Relaxed structures: P-3m1 La2O3(0001) on Fd-3m C(111)

3 cells of La2O3(0001) on 7 of C(111), with [01-10] along [2-31]; the film is strained by −2.0% and −2.0% in the plane and +2.7% along its normal. The learned potential PET-MAD placed the film on the substrate, for up to three pairs of terminations. DFT then relaxed up to 6 Å on each side of the interface, with the rest of the substrate held and the rest of the film rigid, and the same atoms of each slab alone.

The strained slab of P-3m1 La2O3(0001) alone (18 La and 27 O atoms), relaxed in r2SCAN+rVV10:
45
Lattice="-1.2582 6.5379 0 -5.0329 -4.3586 0 0 0 30.24" pbc="T T F"
O -2.317 -0.458 6.662
O -4.833 2.448 6.662
O -1.058 3.174 6.662
La -4.414 0.269 7.326
La -0.639 0.995 7.326
La -3.156 3.901 7.326
O -3.994 -1.912 8.874
O -2.736 1.721 8.874
O -1.477 5.353 8.874
La -2.317 -0.459 10.406
La -4.834 2.447 10.406
La -1.059 3.173 10.406
O -4.414 0.267 11.101
O -0.639 0.994 11.102
O -3.156 3.9 11.102
O -2.317 -0.459 12.891
O -4.834 2.447 12.891
O -1.059 3.173 12.891
La -4.414 0.267 13.581
La -0.639 0.993 13.581
La -3.156 3.899 13.581
O -3.994 -1.912 15.12
O -2.736 1.72 15.12
O -1.477 5.353 15.12
La -2.316 -0.459 16.66
La -4.833 2.447 16.66
La -1.058 3.173 16.66
O -4.414 0.267 17.351
O -0.639 0.993 17.351
O -3.155 3.899 17.351
O -2.316 -0.458 19.118
O -4.832 2.448 19.118
O -1.058 3.174 19.118
La -4.416 0.266 19.823
La -0.642 0.993 19.823
La -3.158 3.898 19.823
O -3.991 -1.905 21.357
O -2.732 1.728 21.357
O -1.474 5.36 21.357
La -2.318 -0.461 22.922
La -4.835 2.445 22.922
La -1.06 3.172 22.922
O -4.415 0.267 23.602
O -0.64 0.993 23.602
O -3.156 3.899 23.602
